Relaxed structures from a DFT study of a vacancy of N at the 180° domain wall on (21-30) in wurtzite GaN

They can include metastable forms and reference structures, such as a clean host or a free molecule. Learned potentials proposed many of the starting structures, and made any amorphous part.

The defect with the wall at one place (Ga108N107, charge +3), relaxed in r2SCAN+rVV10:
215
Lattice="10.3488 0 0 0 8.4054 0 -0.0001 2.9988 28.1843" pbc="T T T"
N 2.787 0.245 0.392
N 7.961 0.245 0.391
Ga 4.764 0.257 0.401
Ga 9.938 0.257 0.4
N 0.199 2.029 0.743
Ga 2.178 2.016 0.748
N 5.374 2.029 0.743
Ga 7.353 2.016 0.748
N 2.786 5.657 1.443
N 7.96 5.657 1.443
Ga 4.767 5.66 1.457
Ga 9.942 5.66 1.457
Ga 2.159 7.443 1.754
Ga 7.334 7.443 1.754
N 0.22 7.451 1.76
N 5.395 7.451 1.76
N 2.805 2.65 2.456
N 7.98 2.65 2.456
Ga 9.922 2.65 2.458
Ga 4.747 2.65 2.457
N 0.22 4.442 2.805
Ga 2.163 4.445 2.801
N 5.394 4.442 2.805
Ga 7.337 4.445 2.801
N 2.802 8.051 3.49
Ga 4.749 8.055 3.502
N 7.977 8.051 3.49
Ga 9.924 8.055 3.503
N 0.216 1.448 3.841
Ga 2.164 1.442 3.846
N 5.391 1.448 3.84
Ga 7.339 1.442 3.846
N 2.804 5.046 4.533
Ga 4.751 5.049 4.543
N 7.979 5.046 4.533
Ga 9.925 5.048 4.544
N 0.217 6.849 4.881
Ga 2.167 6.847 4.88
N 5.392 6.849 4.878
Ga 7.341 6.848 4.879
N 2.804 2.046 5.574
Ga 4.752 2.047 5.578
N 7.979 2.046 5.574
Ga 9.927 2.047 5.579
N 0.217 3.848 5.925
Ga 2.165 3.846 5.922
N 5.392 3.847 5.922
Ga 7.34 3.846 5.922
N 2.804 7.448 6.613
N 7.979 7.448 6.613
Ga 4.752 7.45 6.615
Ga 9.927 7.45 6.617
N 0.217 0.845 6.964
Ga 2.165 0.843 6.96
N 5.391 0.845 6.961
Ga 7.339 0.843 6.96
N 2.803 4.448 7.654
Ga 4.751 4.449 7.655
N 7.978 4.448 7.654
Ga 9.925 4.449 7.657
N 0.215 6.25 8.011
Ga 2.165 6.248 7.999
N 5.389 6.25 8.003
Ga 7.337 6.248 7.998
N 2.801 1.444 8.695
Ga 4.749 1.446 8.693
N 7.976 1.444 8.695
Ga 9.923 1.447 8.693
N 0.214 3.248 9.046
Ga 2.163 3.244 9.034
N 5.387 3.247 9.041
Ga 7.333 3.244 9.033
N 2.797 6.848 9.739
N 7.973 6.849 9.739
Ga 4.747 6.852 9.732
Ga 9.918 6.858 9.732
N 0.211 8.656 10.093
Ga 2.161 8.65 10.079
N 5.384 8.652 10.084
Ga 7.331 8.651 10.078
N 2.796 3.846 10.773
Ga 4.746 3.846 10.77
N 7.968 3.847 10.772
Ga 9.911 3.845 10.767
N 0.209 5.641 11.14
Ga 2.16 5.643 11.111
N 5.377 5.649 11.127
Ga 7.325 5.644 11.11
N 2.792 9.25 11.82
Ga 4.745 9.25 11.814
N 7.968 9.253 11.821
Ga 9.911 9.255 11.815
Ga 2.158 2.646 12.146
Ga 7.324 2.649 12.148
N 5.378 2.649 12.166
N 0.207 2.666 12.178
Ga 9.894 6.284 12.819
N 2.762 6.239 12.865
Ga 4.736 6.248 12.852
N 7.971 6.242 12.859
N 0.205 8.043 13.214
N 5.373 8.042 13.202
Ga 2.155 8.053 13.2
Ga 7.317 8.053 13.198
Ga 4.737 3.246 13.897
Ga 9.905 3.232 13.901
N 2.772 3.258 13.893
N 7.98 3.268 13.891
N 5.369 5.043 14.239
Ga 7.305 5.048 14.241
Ga 2.172 5.043 14.253
N 2.801 8.649 14.933
Ga 4.742 8.655 14.944
N 7.968 8.655 14.931
Ga 9.901 8.662 14.945
N 5.362 2.04 15.248
Ga 7.341 2.038 15.248
Ga 2.178 2.029 15.253
N 0.194 2.051 15.251
N 7.981 5.663 15.926
Ga 9.949 5.67 15.922
N 2.75 5.655 15.954
Ga 4.754 5.675 15.953
N 0.202 7.44 16.275
Ga 2.176 7.444 16.298
N 5.368 7.441 16.299
Ga 7.348 7.436 16.293
N 2.23 2.637 17.089
N 7.404 2.649 17.084
Ga 0.26 2.652 17.104
Ga 5.426 2.66 17.096
N 4.809 4.432 17.433
Ga 8.024 4.414 17.43
N 10.006 4.433 17.41
Ga 2.838 4.403 17.451
Ga 0.252 8.05 18.147
N 2.229 8.051 18.133
Ga 5.43 8.058 18.148
N 7.409 8.053 18.129
Ga 2.863 9.835 18.45
Ga 8.032 9.84 18.443
N 9.972 9.841 18.447
N 4.801 9.848 18.452
Ga 5.449 5.049 19.143
N 7.393 5.049 19.135
Ga 0.278 5.051 19.141
N 2.215 5.048 19.15
Ga 2.86 6.843 19.492
N 4.802 6.841 19.497
Ga 8.031 6.845 19.488
N 9.974 6.838 19.493
Ga 0.271 10.449 20.19
N 2.217 10.447 20.183
N 7.392 10.448 20.18
Ga 5.446 10.452 20.191
Ga 2.857 3.839 20.535
N 4.805 3.847 20.529
Ga 8.029 3.841 20.527
N 9.977 3.845 20.52
Ga 0.268 7.446 21.23
N 2.215 7.444 21.226
Ga 5.443 7.447 21.231
N 7.389 7.444 21.224
Ga 2.852 9.245 21.57
N 4.802 9.248 21.573
Ga 8.026 9.246 21.567
N 9.976 9.246 21.57
Ga 0.264 4.444 22.259
N 2.213 4.444 22.264
Ga 5.44 4.446 22.263
N 7.389 4.445 22.26
Ga 2.852 6.243 22.61
N 4.8 6.245 22.614
Ga 8.026 6.244 22.608
N 9.975 6.244 22.611
Ga 0.263 9.848 23.306
N 2.213 9.847 23.308
Ga 5.438 9.849 23.307
N 7.388 9.847 23.306
Ga 2.853 3.242 23.644
Ga 8.027 3.243 23.641
N 9.975 3.245 23.649
N 4.801 3.246 23.652
Ga 0.265 6.848 24.341
N 2.213 6.843 24.347
Ga 5.44 6.849 24.342
N 7.388 6.843 24.346
Ga 2.854 8.641 24.685
N 4.802 8.646 24.697
Ga 8.029 8.642 24.683
N 9.976 8.646 24.696
Ga 0.266 3.846 25.383
N 2.209 3.849 25.382
Ga 5.441 3.846 25.385
N 7.384 3.849 25.38
Ga 2.856 5.641 25.731
N 4.798 5.642 25.732
Ga 8.03 5.641 25.73
N 9.973 5.641 25.731
N 2.209 9.246 26.427
N 7.384 9.246 26.426
Ga 0.269 9.254 26.432
Ga 5.444 9.254 26.433
Ga 2.836 11.037 26.73
N 4.817 11.04 26.744
Ga 8.01 11.037 26.729
N 9.992 11.04 26.743
Ga 0.25 6.275 27.439
N 2.229 6.263 27.445
Ga 5.425 6.275 27.44
N 7.404 6.263 27.444
Ga 2.839 8.034 27.787
N 4.816 8.047 27.795
Ga 8.014 8.034 27.786
N 9.991 8.046 27.795

The defect with the wall at one place (Ga108N107, charge +3), relaxed in r2SCAN+rVV10:
215
Lattice="10.3488 0 0 0 8.4054 0 -0.0001 2.9988 28.1843" pbc="T T T"
N 2.788 0.244 0.394
N 7.962 0.244 0.394
Ga 4.762 0.259 0.399
Ga 9.936 0.258 0.398
N 0.2 2.027 0.741
Ga 2.175 2.011 0.741
N 5.375 2.027 0.743
Ga 7.349 2.011 0.741
N 2.784 5.657 1.443
Ga 4.763 5.661 1.447
N 7.959 5.657 1.443
Ga 9.937 5.66 1.446
Ga 2.154 7.44 1.74
Ga 7.328 7.44 1.74
N 0.217 7.448 1.758
N 5.391 7.449 1.759
Ga 4.739 2.65 2.438
Ga 9.913 2.649 2.436
N 2.799 2.651 2.454
N 7.974 2.651 2.455
N 0.213 4.439 2.8
Ga 2.155 4.445 2.78
N 5.388 4.44 2.802
Ga 7.329 4.445 2.78
N 2.796 8.053 3.488
Ga 4.74 8.055 3.479
N 7.97 8.053 3.489
Ga 9.914 8.055 3.475
N 0.209 1.445 3.833
Ga 2.155 1.443 3.82
N 5.383 1.446 3.836
Ga 7.329 1.443 3.82
N 2.795 5.047 4.531
Ga 4.74 5.048 4.515
N 7.97 5.048 4.531
Ga 9.914 5.046 4.512
Ga 2.158 6.847 4.848
Ga 7.33 6.847 4.848
N 0.209 6.846 4.868
N 5.382 6.847 4.872
Ga 4.741 2.047 5.545
Ga 9.914 2.046 5.54
N 2.794 2.048 5.569
N 7.968 2.048 5.57
N 0.207 3.843 5.913
Ga 2.155 3.846 5.888
N 5.38 3.845 5.915
Ga 7.326 3.846 5.886
N 2.793 7.452 6.606
Ga 4.74 7.452 6.577
N 7.967 7.451 6.608
Ga 9.912 7.454 6.566
N 0.205 0.843 6.95
Ga 2.153 0.844 6.923
Ga 7.323 0.843 6.922
N 5.378 0.844 6.954
N 2.788 4.448 7.649
Ga 4.735 4.448 7.617
N 7.963 4.45 7.649
Ga 9.907 4.443 7.61
N 0.208 6.241 7.978
Ga 2.157 6.247 7.956
N 5.374 6.248 7.991
Ga 7.317 6.247 7.953
Ga 9.903 1.455 8.638
N 2.785 1.449 8.687
Ga 4.732 1.448 8.653
N 7.96 1.446 8.688
N 0.197 3.248 9.037
Ga 2.146 3.245 8.997
N 5.369 3.247 9.034
Ga 7.311 3.243 8.989
Ga 9.898 6.867 9.636
N 2.779 6.851 9.727
Ga 4.727 6.857 9.685
N 7.961 6.852 9.731
Ga 2.153 8.653 10.037
Ga 7.306 8.652 10.036
N 0.199 8.649 10.06
N 5.365 8.651 10.073
Ga 4.721 3.847 10.73
Ga 9.88 3.853 10.717
N 2.773 3.85 10.768
N 7.947 3.85 10.764
N 0.203 5.64 11.109
Ga 2.162 5.646 11.076
N 5.356 5.65 11.105
Ga 7.286 5.636 11.054
Ga 9.895 9.27 11.727
Ga 4.718 9.248 11.775
N 2.767 9.252 11.808
N 7.957 9.258 11.809
N 5.354 2.646 12.146
Ga 7.283 2.649 12.1
N 0.201 2.671 12.148
Ga 2.164 2.65 12.125
Ga 9.77 6.484 12.56
N 2.776 6.261 12.839
Ga 4.78 6.273 12.813
N 7.93 6.257 12.85
N 0.189 8.07 13.2
Ga 2.152 8.068 13.188
N 5.353 8.068 13.198
Ga 7.283 8.092 13.193
Ga 9.77 2.896 13.825
N 2.777 3.224 13.89
Ga 4.78 3.211 13.881
N 7.93 3.242 13.891
Ga 2.58 5.048 14.243
N 5.351 5.051 14.245
Ga 7.317 5.051 14.242
Ga 4.715 8.646 14.943
N 2.77 8.651 14.926
N 7.953 8.658 14.926
Ga 9.88 8.604 14.958
N 0.201 2.029 15.286
Ga 2.155 2.037 15.31
N 5.362 2.035 15.285
Ga 7.287 2.032 15.331
N 2.8 5.649 15.996
N 7.941 5.648 15.986
Ga 4.782 5.665 16.041
N 0.209 7.444 16.296
Ga 2.197 7.45 16.313
N 5.344 7.458 16.303
Ga 7.3 7.47 16.301
Ga 9.76 5.783 16.41
N 2.77 2.652 16.996
Ga 4.748 2.669 17.019
N 7.954 2.653 16.997
Ga 9.913 2.668 17.02
N 0.218 4.426 17.345
Ga 2.198 4.419 17.38
N 5.355 4.439 17.362
Ga 7.308 4.395 17.388
N 2.256 8.044 18.13
N 7.418 8.041 18.125
Ga 0.307 8.097 18.215
Ga 5.439 8.071 18.182
Ga 2.864 9.817 18.523
N 4.832 9.841 18.486
Ga 8.025 9.805 18.522
N 10.005 9.845 18.484
N 2.26 5.05 19.183
Ga 5.442 5.062 19.241
N 7.424 5.05 19.18
Ga 0.306 5.057 19.28
Ga 2.887 6.839 19.526
N 4.817 6.849 19.504
Ga 8.044 6.838 19.52
N 9.991 6.84 19.483
Ga 0.292 10.454 20.23
N 2.229 10.452 20.199
Ga 5.465 10.453 20.224
N 7.406 10.453 20.197
Ga 2.884 3.835 20.573
N 4.819 3.836 20.55
Ga 8.046 3.841 20.565
N 9.989 3.833 20.552
N 2.231 7.447 21.227
N 7.41 7.447 21.227
Ga 0.288 7.453 21.274
Ga 5.464 7.454 21.272
Ga 2.874 9.242 21.61
N 4.819 9.249 21.58
Ga 8.045 9.244 21.609
N 9.992 9.246 21.577
Ga 0.287 4.442 22.316
N 2.231 4.443 22.273
Ga 5.461 4.444 22.309
N 7.406 4.443 22.272
Ga 2.87 6.243 22.639
N 4.818 6.243 22.616
Ga 8.042 6.242 22.638
N 9.991 6.241 22.613
Ga 0.281 9.846 23.339
N 2.229 9.848 23.314
Ga 5.455 9.848 23.339
N 7.403 9.848 23.314
Ga 2.872 3.241 23.675
N 4.816 3.241 23.659
Ga 8.044 3.241 23.673
N 9.989 3.238 23.66
N 2.228 6.843 24.348
N 7.403 6.843 24.348
Ga 0.282 6.847 24.368
Ga 5.456 6.847 24.368
Ga 2.871 8.639 24.709
N 4.816 8.642 24.698
Ga 8.044 8.639 24.708
N 9.99 8.641 24.697
Ga 0.282 3.843 25.411
N 2.223 3.849 25.386
Ga 5.457 3.844 25.41
N 7.397 3.849 25.386
Ga 2.871 5.64 25.748
N 4.811 5.638 25.731
Ga 8.045 5.64 25.748
N 9.986 5.637 25.73
N 2.22 9.245 26.427
N 7.394 9.245 26.427
Ga 0.283 9.253 26.447
Ga 5.457 9.254 26.447
Ga 2.848 11.033 26.741
N 4.827 11.036 26.745
Ga 8.022 11.033 26.741
N 10 11.035 26.744
Ga 0.261 6.278 27.445
N 2.236 6.262 27.443
Ga 5.435 6.278 27.446
N 7.41 6.261 27.443
Ga 2.849 8.03 27.789
N 4.822 8.045 27.793
Ga 8.022 8.03 27.789
N 9.996 8.044 27.792
